Relaxed structures: P63/mmc Be(0001) on I4/mcm W5Si3(110)

23 cells of Be(0001) on 3 of W5Si3(110), with [3-2-10] along [1-13]; the film is strained by +1.8% and −3.3% in the plane and +0.1% along its normal. The learned potential PET-MAD placed the film on the substrate, for up to three pairs of terminations. DFT then relaxed up to 6 Å on each side of the interface, with the rest of the substrate held and the rest of the film rigid, and the same atoms of each slab alone.

The interface (Be138Si36W60), relaxed in r2SCAN+rVV10:
234
Lattice="7.388 6.785 0 -7.388 6.785 0 0 0 38.4" pbc="T T F"
Si -6.161 6.791 7.428
Si -3.7 6.786 7.434
Si -1.236 6.791 7.428
Si 1.225 6.786 7.434
Si 3.69 6.791 7.428
Si 6.15 6.786 7.434
W 0.001 2.028 8.54
Si -2.465 3.393 8.528
Si 2.46 3.393 8.528
W -4.929 4.762 8.541
W -0.004 4.762 8.541
W 4.921 4.762 8.541
W -2.462 8.813 8.54
W 2.464 8.813 8.54
Si -0.003 10.178 8.528
W -2.462 5.735 9.486
W 2.463 5.735 9.486
W -4.925 7.835 9.486
W 0 7.835 9.486
W 4.925 7.835 9.486
W 0.001 12.52 9.486
Si 0.001 1.096 10.871
W -3.694 3.393 10.917
W -1.23 3.393 10.916
W 1.231 3.393 10.917
W 3.695 3.393 10.916
Si -4.922 5.688 10.871
Si 0.003 5.688 10.871
Si 4.929 5.688 10.871
Si -2.462 7.881 10.871
Si 2.463 7.881 10.871
W -1.232 10.178 10.917
W 1.232 10.178 10.916
W -2.46 5.784 12.238
W 2.465 5.784 12.238
W -4.925 7.784 12.238
W 0.001 7.784 12.238
W 4.926 7.784 12.238
W 0.003 12.569 12.238
Si -2.463 3.392 13.156
Si 2.463 3.393 13.156
Si 0 10.178 13.156
W 0 2.029 13.268
W -4.925 4.756 13.268
W 0 4.756 13.268
W 4.925 4.756 13.268
W -2.463 8.814 13.268
W 2.463 8.814 13.268
Si -6.157 6.785 14.272
Si -3.694 6.785 14.272
Si -1.231 6.785 14.272
Si 1.231 6.785 14.272
Si 3.694 6.785 14.272
Si 6.157 6.785 14.272
W -2.455 4.754 15.278
W 2.465 4.755 15.279
W -4.929 8.811 15.28
W -0.004 8.812 15.278
W 4.923 8.813 15.284
W -0.003 11.543 15.284
Si 0.003 3.398 15.38
Si -2.458 10.174 15.386
Si 2.467 10.174 15.389
W -0.007 1.009 16.29
W -4.922 5.774 16.284
W 0.004 5.791 16.311
W 4.926 5.777 16.296
W -2.468 7.79 16.302
W 2.462 7.787 16.3
W -3.7 3.397 17.674
W -1.223 3.414 17.655
W 1.225 3.391 17.653
Si -2.479 5.692 17.652
Si 2.467 5.68 17.658
Si -4.925 7.87 17.664
Si -0.021 7.898 17.658
Si 4.934 7.9 17.67
W -3.687 10.165 17.658
W -1.241 10.166 17.67
W 1.236 10.166 17.663
Si 0 12.459 17.664
W -0.02 0.975 19.034
W 4.928 5.811 19.046
W -4.972 5.784 19.058
W 0.024 5.848 19.072
W -2.476 7.727 19.096
W 2.515 7.773 19.058
Si 0.017 3.411 19.973
W -2.393 4.817 20.021
W 2.468 4.791 20.031
W 0.083 8.731 20.03
W -4.947 8.782 20.032
Si -2.502 10.136 19.98
Si 2.459 10.209 19.991
W -0.059 11.508 20.045
W 4.955 8.855 20.067
Be -3.854 6.698 21.018
Be -6.245 6.766 20.997
Be 6.151 6.778 21.026
Be 1.365 6.807 21.067
Be 3.742 6.803 21.055
Be -1.163 6.883 21.166
Be -0.018 1.702 21.618
Be 4.948 5.022 21.632
Be 0.121 5.154 21.607
Be -2.799 8.409 21.625
Be 2.513 8.586 21.58
Be -5.155 5.062 21.676
Be 1.357 3.391 21.905
Be 3.464 3.361 21.897
Be -3.454 3.533 21.941
Be -1.294 3.467 21.94
Be -1.182 9.958 21.9
Be 0.933 10.156 21.895
Be 2.521 5.27 22.241
Be -2.355 5.389 22.234
Be -5.052 8.227 22.203
Be -0.129 12.005 22.238
Be 4.934 8.339 22.271
Be 0.406 8.208 22.588
Be -0.028 0.209 23.599
Be -0.7 6.221 23.598
Be 2.929 7.541 23.595
Be 0.219 4.103 23.697
Be -5.116 6.742 23.702
Be -1.582 8.321 23.668
Be 1.999 9.616 23.714
Be -2.567 10.337 23.685
Be 1.222 2.022 23.825
Be -1.028 2.245 23.805
Be 2.499 3.817 23.837
Be -4.09 4.71 23.751
Be 3.827 5.552 23.84
Be -2.873 6.558 23.837
Be -3.83 8.577 23.825
Be -0.249 10.035 23.837
Be -1.962 4.353 23.92
Be 1.494 5.902 23.866
Be 4.174 9.332 23.929
Be 1.044 11.737 23.86
Be -1.284 12.048 23.908
Be 5.13 7.272 23.973
Be -0.567 7.476 25.524
Be 0.056 1.538 25.59
Be 1.324 3.337 25.601
Be -0.911 3.609 25.614
Be -3.157 3.908 25.644
Be 4.874 4.81 25.605
Be 0.343 5.419 25.562
Be -1.867 5.699 25.648
Be -4.1 5.992 25.578
Be -6.345 6.289 25.583
Be 6.188 6.564 25.642
Be 3.868 6.873 25.606
Be 1.639 7.181 25.591
Be -2.806 7.775 25.593
Be -5.066 8.057 25.641
Be 2.922 8.9 25.602
Be 0.713 9.22 25.639
Be -1.52 9.534 25.581
Be -3.796 9.838 25.603
Be 2.015 10.967 25.592
Be 2.6 5.101 25.659
Be 5.192 8.627 25.689
Be -0.22 11.281 25.654
Be -0.01 0.262 27.422
Be 1.275 2.033 27.422
Be -0.974 2.327 27.422
Be 2.56 3.803 27.422
Be 0.311 4.098 27.422
Be -1.937 4.392 27.422
Be -4.186 4.688 27.422
Be 3.844 5.572 27.422
Be 1.596 5.867 27.422
Be -0.652 6.162 27.422
Be -2.901 6.457 27.422
Be -5.149 6.752 27.422
Be 5.129 7.342 27.422
Be 2.881 7.638 27.422
Be 0.632 7.932 27.422
Be -1.616 8.227 27.422
Be -3.865 8.523 27.422
Be 4.166 9.408 27.422
Be 1.917 9.703 27.422
Be -0.331 9.997 27.422
Be -2.58 10.292 27.422
Be 0.954 11.768 27.422
Be -1.295 12.062 27.422
Be 0.057 1.563 29.206
Be 1.342 3.333 29.206
Be -0.907 3.628 29.206
Be -3.155 3.923 29.206
Be 4.875 4.808 29.206
Be 2.627 5.103 29.206
Be 0.378 5.398 29.206
Be -1.871 5.693 29.206
Be -4.119 5.988 29.206
Be -6.367 6.283 29.206
Be 6.16 6.578 29.206
Be 3.911 6.873 29.206
Be 1.663 7.168 29.206
Be -0.586 7.463 29.206
Be -2.834 7.758 29.206
Be -5.083 8.053 29.206
Be 5.196 8.643 29.206
Be 2.948 8.938 29.206
Be 0.699 9.233 29.206
Be -1.549 9.528 29.206
Be -3.798 9.823 29.206
Be 1.984 11.003 29.206
Be -0.264 11.298 29.206
Be -0.018 0.267 31.038
Be 1.266 2.037 31.038
Be -0.982 2.332 31.038
Be 2.551 3.807 31.038
Be 0.303 4.102 31.038
Be -1.946 4.397 31.038
Be -4.194 4.692 31.038
Be 3.836 5.577 31.038
Be 1.588 5.872 31.038
Be -0.661 6.167 31.038
Be -2.909 6.462 31.038
Be -5.158 6.757 31.038
Be 5.121 7.347 31.038
Be 2.873 7.642 31.038
Be 0.624 7.937 31.038
Be -1.624 8.232 31.038
Be -3.873 8.527 31.038
Be 4.157 9.412 31.038
Be 1.909 9.707 31.038
Be -0.34 10.002 31.038
Be -2.588 10.297 31.038
Be 0.945 11.772 31.038
Be -1.303 12.068 31.038

The strained slab of P63/mmc Be(0001) alone (Be138), relaxed in r2SCAN+rVV10:
138
Lattice="7.388 6.785 0 -7.388 6.785 0 0 0 22.4" pbc="T T F"
Be 0.039 1.543 6.633
Be 1.324 3.313 6.633
Be -0.924 3.608 6.633
Be -3.173 3.903 6.633
Be 4.857 4.788 6.633
Be 2.609 5.083 6.633
Be 0.36 5.378 6.633
Be -1.888 5.673 6.633
Be -4.136 5.968 6.633
Be -6.385 6.263 6.633
Be 6.142 6.558 6.633
Be 3.894 6.853 6.633
Be 1.645 7.148 6.633
Be -0.603 7.443 6.633
Be -2.852 7.738 6.633
Be -5.1 8.033 6.633
Be 5.179 8.623 6.633
Be 2.93 8.918 6.633
Be 0.682 9.213 6.633
Be -1.567 9.508 6.633
Be -3.815 9.803 6.633
Be 1.967 10.983 6.633
Be -0.282 11.278 6.633
Be -0.017 0.252 8.469
Be 1.268 2.022 8.469
Be -0.981 2.317 8.469
Be 2.553 3.792 8.469
Be 0.304 4.087 8.469
Be -1.944 4.382 8.469
Be -4.193 4.677 8.469
Be 3.837 5.562 8.469
Be 1.589 5.857 8.469
Be -0.66 6.152 8.469
Be -2.908 6.447 8.469
Be -5.156 6.742 8.469
Be 5.122 7.332 8.469
Be 2.874 7.627 8.469
Be 0.625 7.922 8.469
Be -1.623 8.217 8.469
Be -3.872 8.512 8.469
Be 4.159 9.397 8.469
Be 1.91 9.692 8.469
Be -0.338 9.987 8.469
Be -2.587 10.282 8.469
Be 0.947 11.757 8.469
Be -1.302 12.052 8.469
Be 0.048 1.549 10.279
Be 1.333 3.319 10.279
Be -0.915 3.614 10.279
Be -3.164 3.909 10.279
Be 4.867 4.794 10.279
Be 2.618 5.089 10.279
Be 0.37 5.384 10.279
Be -1.879 5.679 10.279
Be -4.128 5.974 10.279
Be -6.376 6.269 10.279
Be 6.151 6.564 10.279
Be 3.903 6.859 10.279
Be 1.654 7.154 10.279
Be -0.594 7.449 10.279
Be -2.843 7.744 10.279
Be -5.091 8.039 10.279
Be 5.188 8.629 10.279
Be 2.939 8.924 10.279
Be 0.691 9.219 10.279
Be -1.558 9.514 10.279
Be -3.806 9.809 10.279
Be 1.976 10.989 10.279
Be -0.273 11.284 10.279
Be -0.018 0.247 12.088
Be 1.267 2.017 12.088
Be -0.981 2.312 12.088
Be 2.552 3.787 12.088
Be 0.304 4.082 12.088
Be -1.945 4.377 12.088
Be -4.193 4.672 12.088
Be 3.837 5.557 12.088
Be 1.589 5.852 12.088
Be -0.66 6.147 12.088
Be -2.909 6.442 12.088
Be -5.157 6.737 12.088
Be 5.122 7.327 12.088
Be 2.873 7.622 12.088
Be 0.625 7.917 12.088
Be -1.624 8.212 12.088
Be -3.872 8.507 12.088
Be 4.158 9.392 12.088
Be 1.91 9.687 12.088
Be -0.339 9.982 12.088
Be -2.587 10.277 12.088
Be 0.946 11.752 12.088
Be -1.302 12.047 12.088
Be 0.049 1.547 13.872
Be 1.334 3.317 13.872
Be -0.914 3.612 13.872
Be -3.163 3.907 13.872
Be 4.868 4.793 13.872
Be 2.619 5.088 13.872
Be 0.371 5.383 13.872
Be -1.878 5.677 13.872
Be -4.126 5.972 13.872
Be -6.375 6.267 13.872
Be 6.152 6.562 13.872
Be 3.904 6.857 13.872
Be 1.655 7.152 13.872
Be -0.593 7.447 13.872
Be -2.842 7.742 13.872
Be -5.09 8.037 13.872
Be 5.189 8.627 13.872
Be 2.94 8.922 13.872
Be 0.692 9.217 13.872
Be -1.557 9.512 13.872
Be -3.805 9.807 13.872
Be 1.977 10.988 13.872
Be -0.272 11.283 13.872
Be -0.026 0.252 15.704
Be 1.259 2.022 15.704
Be -0.989 2.317 15.704
Be 2.544 3.792 15.704
Be 0.295 4.087 15.704
Be -1.953 4.382 15.704
Be -4.202 4.677 15.704
Be 3.829 5.562 15.704
Be 1.58 5.857 15.704
Be -0.668 6.152 15.704
Be -2.917 6.447 15.704
Be -5.165 6.742 15.704
Be 5.114 7.332 15.704
Be 2.865 7.627 15.704
Be 0.617 7.922 15.704
Be -1.632 8.217 15.704
Be -3.88 8.512 15.704
Be 4.15 9.397 15.704
Be 1.901 9.692 15.704
Be -0.347 9.987 15.704
Be -2.596 10.282 15.704
Be 0.938 11.757 15.704
Be -1.311 12.052 15.704

The interface (Be138Si36W60), relaxed in r2SCAN+rVV10:
234
Lattice="7.388 6.785 0 -7.388 6.785 0 0 0 38.4" pbc="T T F"
Si -6.156 6.786 7.314
Si -1.23 6.786 7.314
Si 3.695 6.786 7.314
Si -2.458 3.392 8.261
Si 2.467 3.392 8.261
Si 0.005 10.177 8.261
W 0.03 2.014 8.368
W -4.96 4.77 8.37
W -0.035 4.77 8.37
W 4.89 4.77 8.37
W -2.433 8.799 8.368
W 2.493 8.799 8.368
W -2.555 5.763 9.253
W 2.37 5.763 9.253
W -4.829 7.807 9.252
W 0.096 7.807 9.252
W 5.022 7.807 9.252
W -0.092 12.548 9.253
Si 0.02 1.097 10.664
W -1.234 3.404 10.679
W 1.239 3.382 10.675
W 3.691 3.404 10.679
Si -4.94 5.69 10.663
Si -0.015 5.69 10.663
Si 4.91 5.69 10.663
Si -2.443 7.882 10.664
Si 2.482 7.882 10.664
W -1.224 10.167 10.675
W 1.228 10.189 10.679
W 3.702 10.167 10.675
W -2.46 5.783 12.005
W 2.466 5.783 12.005
W -4.926 7.787 12.005
W 0 7.787 12.005
W 4.925 7.787 12.005
W 0.003 12.568 12.005
Si -2.463 3.392 12.926
Si 2.463 3.393 12.926
Si 0 10.178 12.926
W 0 2.029 13.038
W -4.925 4.756 13.038
W 0 4.756 13.038
W 4.925 4.756 13.038
W -2.463 8.814 13.038
W 2.463 8.814 13.038
Si -6.157 6.785 14.042
Si -3.694 6.785 14.042
Si -1.231 6.785 14.042
Si 1.231 6.785 14.042
Si 3.694 6.785 14.042
Si 6.157 6.785 14.042
W -2.463 4.756 15.046
W 2.463 4.756 15.046
W -4.925 8.814 15.046
W 0 8.814 15.046
W 4.925 8.814 15.046
W 0 11.541 15.046
Si -0.014 3.393 15.179
Si -2.47 10.189 15.157
Si 2.462 10.175 15.175
W -2.464 7.794 16.038
W 0 1.001 16.07
W -4.923 5.782 16.06
W 0.003 5.789 16.058
W 4.934 5.797 16.077
W 2.47 7.781 16.058
Si -2.454 5.66 17.417
Si -4.925 7.903 17.423
Si 0.039 7.903 17.433
W -3.682 10.185 17.436
W -1.222 10.181 17.42
W -1.221 3.386 17.488
W 1.238 3.378 17.456
Si 2.482 5.659 17.453
Si 4.948 7.93 17.482
W 1.243 10.19 17.463
W 3.696 10.174 17.468
Si -0.009 12.459 17.453
W -2.44 7.779 18.719
W -0.03 1.002 18.814
W -0.006 5.731 18.754
W -4.981 5.797 18.78
W 4.953 5.823 18.799
W 2.523 7.807 18.755
Si -2.405 10.136 19.737
Si 0.055 3.445 19.828
W -2.53 4.762 19.836
W -4.897 8.796 19.833
W -0.071 8.829 19.834
Si 2.487 10.137 19.836
W 2.505 4.68 19.884
W 0.039 11.525 19.899
W 4.96 8.891 20.031
Be -1.216 6.694 20.642
Si 1.199 6.846 20.609
Be 3.573 6.739 20.692
Si -3.591 6.861 20.706
Be -6.189 6.83 20.754
Si 6.202 6.833 20.91
Be 4.961 5.023 21.289
Be -4.995 5.142 21.323
Be 0.097 1.876 21.451
Be 1.874 3.217 21.842
Be -3.382 9.911 21.84
Be -0.952 10.117 21.849
Be 1.219 10.174 21.814
Be -3.41 3.65 21.936
Be -1.199 3.788 21.887
Be 2.992 8.505 21.9
Be 0.797 5.06 22.027
Be -1.931 8.117 22.054
Be 0.324 8.198 22.15
Be -2.369 5.686 22.166
Be -4.55 8.114 22.188
Be 0.15 12.108 22.183
Be 3.046 4.97 22.282
Be 5.3 8.626 22.38
Be 2.018 6.75 22.51
Be 4.314 6.776 22.542
Be 0.678 3.256 23.731
Be -4.069 6.506 23.738
Be -2.139 10.621 23.73
Be 2.397 11.164 23.666
Be -0.578 5.012 23.834
Be 1.527 9.006 23.805
Be -0.242 1.155 23.851
Be 2.963 3.503 23.887
Be 6.229 5.905 23.926
Be -6.307 6.195 23.916
Be -1.787 6.802 23.907
Be -3.133 8.542 23.869
Be -0.82 8.801 23.896
Be 3.76 9.395 23.949
Be 0.133 10.85 23.886
Be -1.467 2.94 24.035
Be -2.776 4.684 23.953
Be 1.756 5.29 23.992
Be 0.487 7.013 23.984
Be -5.433 8.244 24.037
Be 3.999 5.567 24.137
Be 2.891 7.39 24.149
Be 5.027 7.654 24.187
Be -0.224 2.452 25.72
Be 1.999 2.755 25.747
Be -3.778 3.942 25.735
Be -1.54 4.241 25.745
Be 0.7 4.525 25.731
Be 5.255 5.075 25.743
Be -5.058 5.693 25.654
Be -0.583 6.301 25.716
Be -1.869 8.064 25.731
Be 0.405 8.357 25.741
Be -3.145 9.832 25.683
Be -0.879 10.102 25.719
Be 1.368 10.412 25.685
Be 2.95 4.803 25.794
Be -2.836 6.009 25.754
Be 1.695 6.595 25.792
Be 6.224 7.151 25.787
Be -6.358 7.439 25.75
Be -4.113 7.762 25.758
Be 2.66 8.674 25.768
Be 4.908 8.959 25.816
Be 0.091 12.15 25.779
Be 3.964 6.867 25.863
Be -0.172 1.156 27.559
Be -1.457 2.926 27.559
Be 0.792 3.221 27.559
Be 3.04 3.516 27.559
Be -2.742 4.696 27.559
Be -0.493 4.991 27.559
Be 1.755 5.286 27.559
Be 4.004 5.581 27.559
Be 6.252 5.876 27.559
Be -6.275 6.171 27.559
Be -4.027 6.466 27.559
Be -1.778 6.761 27.559
Be 0.47 7.056 27.559
Be 2.719 7.351 27.559
Be 4.968 7.646 27.559
Be -5.311 8.236 27.559
Be -3.063 8.531 27.559
Be -0.814 8.826 27.559
Be 1.434 9.121 27.559
Be 3.683 9.416 27.559
Be -2.099 10.596 27.559
Be 0.149 10.891 27.559
Be 2.398 11.186 27.559
Be -0.239 2.457 29.344
Be 2.01 2.752 29.344
Be -3.772 3.932 29.344
Be -1.524 4.227 29.344
Be 0.725 4.522 29.344
Be 2.973 4.817 29.344
Be 5.222 5.112 29.344
Be -5.057 5.702 29.344
Be -2.809 5.997 29.344
Be -0.56 6.292 29.344
Be 1.688 6.587 29.344
Be 3.937 6.882 29.344
Be 6.185 7.177 29.344
Be -6.342 7.472 29.344
Be -4.093 7.767 29.344
Be -1.845 8.062 29.344
Be 0.404 8.357 29.344
Be 2.652 8.652 29.344
Be 4.901 8.947 29.344
Be -3.13 9.832 29.344
Be -0.881 10.127 29.344
Be 1.367 10.422 29.344
Be 0.082 12.192 29.344
Be -0.164 1.161 31.176
Be -1.449 2.931 31.176
Be 0.8 3.226 31.176
Be 3.048 3.521 31.176
Be -2.733 4.701 31.176
Be -0.485 4.996 31.176
Be 1.764 5.291 31.176
Be 4.012 5.586 31.176
Be 6.261 5.881 31.176
Be -6.267 6.176 31.176
Be -4.018 6.471 31.176
Be -1.77 6.766 31.176
Be 0.479 7.061 31.176
Be 2.727 7.356 31.176
Be 4.976 7.651 31.176
Be -5.303 8.241 31.176
Be -3.055 8.536 31.176
Be -0.806 8.831 31.176
Be 1.442 9.126 31.176
Be 3.691 9.421 31.176
Be -2.091 10.601 31.176
Be 0.157 10.896 31.176
Be 2.406 11.191 31.176
